Relaxed structures from a DFT study of Mo(OH)Cl2 adsorbed on Mo/N-terminated β-Mo2N(001)

They can include metastable forms and reference structures, such as a clean host or a free molecule. Learned potentials proposed many of the starting structures, and made any amorphous part.

A slab (Cl2HMo73N36O), relaxed in rev-vdW-DF2 with the first 72 atoms held:
113
Lattice="12.0037 0 0 -3.0009 9.0027 0 0 0 27.5" pbc="T T F"
Mo 1.511 1.5 6
Mo 7.512 1.5 6
Mo -1.49 4.501 6
Mo 4.511 4.501 6
Mo 1.51 7.502 6
Mo 7.512 7.502 6
N 0.01 0 6.094
N 6.012 0 6.094
N 3.011 3.001 6.094
N 9.013 3.001 6.094
N 0.01 6.002 6.094
N 6.012 6.002 6.094
Mo 4.511 1.5 6.189
Mo 10.513 1.5 6.189
Mo 1.511 4.501 6.189
Mo 7.512 4.501 6.189
Mo -1.49 7.502 6.189
Mo 4.511 7.502 6.189
Mo 3.011 0 7.997
Mo 9.013 0 7.997
Mo 0.01 3.001 7.997
Mo 6.012 3.001 7.997
Mo 3.011 6.002 7.997
Mo 9.013 6.002 7.997
N 1.511 1.5 8.091
N 7.512 1.5 8.091
N -1.49 4.501 8.091
N 4.511 4.501 8.091
N 1.51 7.502 8.091
N 7.512 7.502 8.091
Mo 0.01 0 8.185
Mo 6.012 0 8.185
Mo 3.011 3.001 8.185
Mo 9.013 3.001 8.185
Mo 0.01 6.002 8.185
Mo 6.012 6.002 8.185
Mo 4.511 1.5 9.993
Mo 10.513 1.5 9.993
Mo 1.511 4.501 9.993
Mo 7.512 4.501 9.993
Mo -1.49 7.502 9.993
Mo 4.511 7.502 9.993
N 3.011 0 10.088
N 9.013 0 10.088
N 0.01 3.001 10.088
N 6.012 3.001 10.088
N 3.011 6.002 10.088
N 9.013 6.002 10.088
Mo 1.511 1.5 10.182
Mo 7.512 1.5 10.182
Mo -1.49 4.501 10.182
Mo 4.511 4.501 10.182
Mo 1.51 7.502 10.182
Mo 7.512 7.502 10.182
Mo 0.01 0 11.99
Mo 6.012 0 11.99
Mo 3.011 3.001 11.99
Mo 9.013 3.001 11.99
Mo 0.01 6.002 11.99
Mo 6.012 6.002 11.99
N 4.511 1.5 12.084
N 10.513 1.5 12.084
N 1.511 4.501 12.084
N 7.512 4.501 12.084
N -1.49 7.502 12.084
N 4.511 7.502 12.084
Mo 3.011 0 12.178
Mo 9.013 0 12.178
Mo 0.01 3.001 12.178
Mo 6.012 3.001 12.178
Mo 3.011 6.002 12.178
Mo 9.013 6.002 12.178
N 6.017 0.006 14.018
N 9.032 2.987 14.048
N 6.021 5.998 14.032
Mo 7.534 7.471 14.042
N 0.011 -0.001 14.05
Mo 7.472 1.519 14.077
N 3.004 3.017 14.063
N 0.019 6.002 14.062
Mo 1.487 1.517 14.166
Mo 10.583 1.56 14.234
Mo -1.469 4.489 14.169
Mo 4.518 4.541 14.162
Mo 7.522 4.471 14.249
Mo 1.551 7.505 14.158
Mo 4.479 7.476 14.249
Mo 4.524 1.53 14.255
Mo 1.493 4.489 14.27
Mo -1.506 7.481 14.264
Mo -0.004 2.987 15.987
Mo 6.013 2.989 15.966
Mo 9.031 3.029 16.043
Mo 9.006 6.003 15.968
Mo -0.021 8.997 15.961
Mo 0.061 0.021 16.052
Mo 3.022 2.955 16.051
Mo -0.03 6.007 16.057
Mo 3.03 6.034 16.121
Mo 5.966 5.972 16.096
Mo 3.025 8.982 16.102
N 7.517 1.559 16.22
N 7.577 7.5 16.152
Mo 5.914 8.89 16.234
N 4.502 4.439 16.287
N 1.445 7.531 16.266
N 1.51 1.523 16.367
N -1.477 4.498 16.361
Mo 4.79 7.731 17.904
O 3.202 8.987 18.212
Cl 2.784 5.883 18.565
Cl 6.364 6.035 18.556
H 2.466 8.49 18.627

A slab (Cl2HMo73N36O), relaxed in rev-vdW-DF2 with the first 72 atoms held:
113
Lattice="12.0037 0 0 -3.0009 9.0027 0 0 0 27.5" pbc="T T F"
Mo 1.511 1.5 6
Mo 7.512 1.5 6
Mo -1.49 4.501 6
Mo 4.511 4.501 6
Mo 1.51 7.502 6
Mo 7.512 7.502 6
N 0.01 0 6.094
N 6.012 0 6.094
N 3.011 3.001 6.094
N 9.013 3.001 6.094
N 0.01 6.002 6.094
N 6.012 6.002 6.094
Mo 4.511 1.5 6.189
Mo 10.513 1.5 6.189
Mo 1.511 4.501 6.189
Mo 7.512 4.501 6.189
Mo -1.49 7.502 6.189
Mo 4.511 7.502 6.189
Mo 3.011 0 7.997
Mo 9.013 0 7.997
Mo 0.01 3.001 7.997
Mo 6.012 3.001 7.997
Mo 3.011 6.002 7.997
Mo 9.013 6.002 7.997
N 1.511 1.5 8.091
N 7.512 1.5 8.091
N -1.49 4.501 8.091
N 4.511 4.501 8.091
N 1.51 7.502 8.091
N 7.512 7.502 8.091
Mo 0.01 0 8.185
Mo 6.012 0 8.185
Mo 3.011 3.001 8.185
Mo 9.013 3.001 8.185
Mo 0.01 6.002 8.185
Mo 6.012 6.002 8.185
Mo 4.511 1.5 9.993
Mo 10.513 1.5 9.993
Mo 1.511 4.501 9.993
Mo 7.512 4.501 9.993
Mo -1.49 7.502 9.993
Mo 4.511 7.502 9.993
N 3.011 0 10.088
N 9.013 0 10.088
N 0.01 3.001 10.088
N 6.012 3.001 10.088
N 3.011 6.002 10.088
N 9.013 6.002 10.088
Mo 1.511 1.5 10.182
Mo 7.512 1.5 10.182
Mo -1.49 4.501 10.182
Mo 4.511 4.501 10.182
Mo 1.51 7.502 10.182
Mo 7.512 7.502 10.182
Mo 0.01 0 11.99
Mo 6.012 0 11.99
Mo 3.011 3.001 11.99
Mo 9.013 3.001 11.99
Mo 0.01 6.002 11.99
Mo 6.012 6.002 11.99
N 4.511 1.5 12.084
N 10.513 1.5 12.084
N 1.511 4.501 12.084
N 7.512 4.501 12.084
N -1.49 7.502 12.084
N 4.511 7.502 12.084
Mo 3.011 0 12.178
Mo 9.013 0 12.178
Mo 0.01 3.001 12.178
Mo 6.012 3.001 12.178
Mo 3.011 6.002 12.178
Mo 9.013 6.002 12.178
Mo 7.577 1.435 13.966
N 9.018 3.004 14.042
N 5.989 6.008 14.041
N 3.016 8.998 14.036
N 2.996 3.009 14.07
Mo 4.467 4.549 14.134
N 0.009 6.011 14.066
Mo 1.485 7.557 14.139
N 9.003 8.994 14.059
Mo 4.436 1.446 14.232
Mo 1.509 1.509 14.162
Mo 10.504 4.48 14.181
Mo 7.546 4.579 14.238
Mo 7.51 7.474 14.178
Mo 10.501 1.521 14.279
Mo 1.507 4.505 14.275
Mo -1.483 7.522 14.277
Mo 4.52 7.508 14.292
Mo 6.033 2.985 15.78
Mo 2.984 0.021 15.988
Mo 9.024 0.007 15.954
Mo -0.01 0.059 16.049
Mo -0.008 2.996 15.982
Mo 3.021 5.92 16.038
Mo 9.052 6.04 15.976
Mo 5.903 0.045 16.08
N 7.555 1.448 16.074
Mo 3.041 3.081 16.128
Mo 8.968 3.088 16.102
Mo 0.006 6.023 16.054
Mo 6.049 6.01 16.134
N 1.537 1.544 16.326
N -1.468 4.522 16.343
N 1.484 7.495 16.311
N 7.556 7.511 16.336
N 3.73 4.62 17.28
Mo 5.304 3.609 17.868
O 5.949 5.611 18.172
Cl 5.17 1.101 18.348
Cl 7.999 3.398 18.454
H 6.828 5.587 18.602

A slab (Cl2HMo73N36O), relaxed in rev-vdW-DF2 with the first 72 atoms held:
113
Lattice="12.0037 0 0 -3.0009 9.0027 0 0 0 27.5" pbc="T T F"
Mo 1.511 1.5 6
Mo 7.512 1.5 6
Mo -1.49 4.501 6
Mo 4.511 4.501 6
Mo 1.51 7.502 6
Mo 7.512 7.502 6
N 0.01 0 6.094
N 6.012 0 6.094
N 3.011 3.001 6.094
N 9.013 3.001 6.094
N 0.01 6.002 6.094
N 6.012 6.002 6.094
Mo 4.511 1.5 6.189
Mo 10.513 1.5 6.189
Mo 1.511 4.501 6.189
Mo 7.512 4.501 6.189
Mo -1.49 7.502 6.189
Mo 4.511 7.502 6.189
Mo 3.011 0 7.997
Mo 9.013 0 7.997
Mo 0.01 3.001 7.997
Mo 6.012 3.001 7.997
Mo 3.011 6.002 7.997
Mo 9.013 6.002 7.997
N 1.511 1.5 8.091
N 7.512 1.5 8.091
N -1.49 4.501 8.091
N 4.511 4.501 8.091
N 1.51 7.502 8.091
N 7.512 7.502 8.091
Mo 0.01 0 8.185
Mo 6.012 0 8.185
Mo 3.011 3.001 8.185
Mo 9.013 3.001 8.185
Mo 0.01 6.002 8.185
Mo 6.012 6.002 8.185
Mo 4.511 1.5 9.993
Mo 10.513 1.5 9.993
Mo 1.511 4.501 9.993
Mo 7.512 4.501 9.993
Mo -1.49 7.502 9.993
Mo 4.511 7.502 9.993
N 3.011 0 10.088
N 9.013 0 10.088
N 0.01 3.001 10.088
N 6.012 3.001 10.088
N 3.011 6.002 10.088
N 9.013 6.002 10.088
Mo 1.511 1.5 10.182
Mo 7.512 1.5 10.182
Mo -1.49 4.501 10.182
Mo 4.511 4.501 10.182
Mo 1.51 7.502 10.182
Mo 7.512 7.502 10.182
Mo 0.01 0 11.99
Mo 6.012 0 11.99
Mo 3.011 3.001 11.99
Mo 9.013 3.001 11.99
Mo 0.01 6.002 11.99
Mo 6.012 6.002 11.99
N 4.511 1.5 12.084
N 10.513 1.5 12.084
N 1.511 4.501 12.084
N 7.512 4.501 12.084
N -1.49 7.502 12.084
N 4.511 7.502 12.084
Mo 3.011 0 12.178
Mo 9.013 0 12.178
Mo 0.01 3.001 12.178
Mo 6.012 3.001 12.178
Mo 3.011 6.002 12.178
Mo 9.013 6.002 12.178
N 0.008 0.001 14.049
N 2.989 3.019 14.037
N 0.001 6.001 14.043
N 5.996 0.008 14.075
N 9.025 2.978 14.053
Mo 4.535 4.51 14.135
N 6.021 5.994 14.064
Mo 1.494 7.515 14.089
Mo 7.503 7.484 14.132
Mo 1.505 1.494 14.164
Mo 4.506 1.519 14.248
Mo 7.5 1.478 14.162
Mo -1.471 4.487 14.152
Mo 4.518 7.498 14.227
Mo 10.562 1.54 14.253
Mo 1.461 4.456 14.251
Mo 7.501 4.479 14.251
Mo -1.508 7.492 14.253
Mo 0.046 0.004 16.042
Mo 3.107 0.041 16.018
Mo 9.035 0.022 16.028
Mo 0.012 3.003 15.981
Mo 2.99 2.978 16.025
Mo 6.021 3.019 15.966
Mo 8.997 3.044 16.039
Mo -0.082 5.978 16.038
Mo 2.991 6 15.989
Mo 9.013 6.004 15.976
Mo 3.075 8.982 16.134
Mo 5.866 6.131 16.212
N 1.465 7.439 16.163
N 7.581 7.473 16.246
N 1.503 1.506 16.332
N 7.526 1.555 16.281
N 4.516 4.43 16.264
N 10.499 4.473 16.356
Mo 4.602 7.372 17.842
Cl 4.522 0.648 18.109
O 3.079 6.09 18.13
Cl 9.145 0.013 18.536
H 2.251 6.489 18.47

A slab (Cl2HMo73N36O), relaxed in rev-vdW-DF2 with the first 72 atoms held:
113
Lattice="12.0037 0 0 -3.0009 9.0027 0 0 0 27.5" pbc="T T F"
Mo 1.511 1.5 6
Mo 7.512 1.5 6
Mo -1.49 4.501 6
Mo 4.511 4.501 6
Mo 1.51 7.502 6
Mo 7.512 7.502 6
N 0.01 0 6.094
N 6.012 0 6.094
N 3.011 3.001 6.094
N 9.013 3.001 6.094
N 0.01 6.002 6.094
N 6.012 6.002 6.094
Mo 4.511 1.5 6.189
Mo 10.513 1.5 6.189
Mo 1.511 4.501 6.189
Mo 7.512 4.501 6.189
Mo -1.49 7.502 6.189
Mo 4.511 7.502 6.189
Mo 3.011 0 7.997
Mo 9.013 0 7.997
Mo 0.01 3.001 7.997
Mo 6.012 3.001 7.997
Mo 3.011 6.002 7.997
Mo 9.013 6.002 7.997
N 1.511 1.5 8.091
N 7.512 1.5 8.091
N -1.49 4.501 8.091
N 4.511 4.501 8.091
N 1.51 7.502 8.091
N 7.512 7.502 8.091
Mo 0.01 0 8.185
Mo 6.012 0 8.185
Mo 3.011 3.001 8.185
Mo 9.013 3.001 8.185
Mo 0.01 6.002 8.185
Mo 6.012 6.002 8.185
Mo 4.511 1.5 9.993
Mo 10.513 1.5 9.993
Mo 1.511 4.501 9.993
Mo 7.512 4.501 9.993
Mo -1.49 7.502 9.993
Mo 4.511 7.502 9.993
N 3.011 0 10.088
N 9.013 0 10.088
N 0.01 3.001 10.088
N 6.012 3.001 10.088
N 3.011 6.002 10.088
N 9.013 6.002 10.088
Mo 1.511 1.5 10.182
Mo 7.512 1.5 10.182
Mo -1.49 4.501 10.182
Mo 4.511 4.501 10.182
Mo 1.51 7.502 10.182
Mo 7.512 7.502 10.182
Mo 0.01 0 11.99
Mo 6.012 0 11.99
Mo 3.011 3.001 11.99
Mo 9.013 3.001 11.99
Mo 0.01 6.002 11.99
Mo 6.012 6.002 11.99
N 4.511 1.5 12.084
N 10.513 1.5 12.084
N 1.511 4.501 12.084
N 7.512 4.501 12.084
N -1.49 7.502 12.084
N 4.511 7.502 12.084
Mo 3.011 0 12.178
Mo 9.013 0 12.178
Mo 0.01 3.001 12.178
Mo 6.012 3.001 12.178
Mo 3.011 6.002 12.178
Mo 9.013 6.002 12.178
N 6.015 0.01 14.036
Mo 7.487 1.522 14.049
N 9.032 2.989 14.044
N 6.014 5.999 14.03
N 2.997 3.013 14.062
N 0.015 6.006 14.067
Mo 7.531 7.469 14.059
N -2.992 9 14.052
Mo 1.491 1.509 14.172
Mo 10.587 1.561 14.234
Mo -1.467 4.478 14.163
Mo 4.514 4.542 14.164
Mo 1.546 7.512 14.168
Mo 4.51 1.526 14.254
Mo 1.486 4.484 14.261
Mo 7.508 4.478 14.255
Mo -1.498 7.492 14.264
Mo 4.473 7.461 14.251
Mo 0.009 2.993 15.991
Mo 3.018 2.981 16.05
Mo 6.018 2.991 15.96
Mo 9.029 3.049 16.039
Mo 9.018 6.002 15.959
Mo -0.005 8.999 15.965
Mo 0.056 0.018 16.051
Mo -0.019 6.001 16.059
Mo 5.941 5.996 16.124
Mo 3.067 6.066 16.055
Mo 2.996 8.935 16.111
N 7.513 1.556 16.16
N 7.577 7.48 16.179
Mo 5.919 8.906 16.199
N 4.486 4.46 16.312
N 1.452 7.485 16.303
N 1.52 1.515 16.363
N -1.468 4.493 16.357
Mo 4.864 7.833 17.983
O 5.979 6.135 18.191
Cl 6.011 0.275 18.542
H 6.791 6.257 18.721
Cl 5.942 8.483 19.975

A slab (Cl2HMo73N36O), relaxed in rev-vdW-DF2 with the first 72 atoms held:
113
Lattice="12.0037 0 0 -3.0009 9.0027 0 0 0 27.5" pbc="T T F"
Mo 1.511 1.5 6
Mo 7.512 1.5 6
Mo -1.49 4.501 6
Mo 4.511 4.501 6
Mo 1.51 7.502 6
Mo 7.512 7.502 6
N 0.01 0 6.094
N 6.012 0 6.094
N 3.011 3.001 6.094
N 9.013 3.001 6.094
N 0.01 6.002 6.094
N 6.012 6.002 6.094
Mo 4.511 1.5 6.189
Mo 10.513 1.5 6.189
Mo 1.511 4.501 6.189
Mo 7.512 4.501 6.189
Mo -1.49 7.502 6.189
Mo 4.511 7.502 6.189
Mo 3.011 0 7.997
Mo 9.013 0 7.997
Mo 0.01 3.001 7.997
Mo 6.012 3.001 7.997
Mo 3.011 6.002 7.997
Mo 9.013 6.002 7.997
N 1.511 1.5 8.091
N 7.512 1.5 8.091
N -1.49 4.501 8.091
N 4.511 4.501 8.091
N 1.51 7.502 8.091
N 7.512 7.502 8.091
Mo 0.01 0 8.185
Mo 6.012 0 8.185
Mo 3.011 3.001 8.185
Mo 9.013 3.001 8.185
Mo 0.01 6.002 8.185
Mo 6.012 6.002 8.185
Mo 4.511 1.5 9.993
Mo 10.513 1.5 9.993
Mo 1.511 4.501 9.993
Mo 7.512 4.501 9.993
Mo -1.49 7.502 9.993
Mo 4.511 7.502 9.993
N 3.011 0 10.088
N 9.013 0 10.088
N 0.01 3.001 10.088
N 6.012 3.001 10.088
N 3.011 6.002 10.088
N 9.013 6.002 10.088
Mo 1.511 1.5 10.182
Mo 7.512 1.5 10.182
Mo -1.49 4.501 10.182
Mo 4.511 4.501 10.182
Mo 1.51 7.502 10.182
Mo 7.512 7.502 10.182
Mo 0.01 0 11.99
Mo 6.012 0 11.99
Mo 3.011 3.001 11.99
Mo 9.013 3.001 11.99
Mo 0.01 6.002 11.99
Mo 6.012 6.002 11.99
N 4.511 1.5 12.084
N 10.513 1.5 12.084
N 1.511 4.501 12.084
N 7.512 4.501 12.084
N -1.49 7.502 12.084
N 4.511 7.502 12.084
Mo 3.011 0 12.178
Mo 9.013 0 12.178
Mo 0.01 3.001 12.178
Mo 6.012 3.001 12.178
Mo 3.011 6.002 12.178
Mo 9.013 6.002 12.178
N 2.995 3.018 14.045
N 9.028 2.978 14.047
N -2.991 9.002 14.047
N 6.001 0.008 14.069
Mo 7.493 1.498 14.145
Mo 4.528 4.511 14.143
N 0.009 6.004 14.051
N 6.024 5.99 14.053
Mo 1.5 7.531 14.14
Mo 7.505 7.483 14.13
Mo 1.496 1.511 14.153
Mo 10.565 1.539 14.25
Mo -1.476 4.487 14.154
Mo 4.514 1.514 14.252
Mo 1.462 4.458 14.25
Mo 7.515 4.486 14.251
Mo -1.49 7.504 14.256
Mo 4.519 7.495 14.253
Mo 0.054 0.001 16.043
Mo 3.009 0 15.978
Mo 9.022 0.013 16.017
Mo 3.021 2.946 16.036
Mo 0.017 3.007 15.978
Mo 6.012 2.997 15.979
Mo 8.996 3.044 16.035
Mo -0.029 6.005 16.043
Mo 2.999 6.005 16.011
Mo 9.026 5.999 15.974
Mo 3.093 8.933 16.107
Mo 5.911 6.095 16.173
N 7.591 7.475 16.236
N 1.504 1.51 16.344
N 7.507 1.545 16.268
N 4.513 4.438 16.271
N -1.48 4.485 16.343
N 1.454 7.524 16.268
Mo 4.637 7.349 17.904
O 3.047 6.115 18.071
Cl 9.168 0.1 18.447
H 3.216 5.367 18.678
Cl 5.016 6.571 20.102
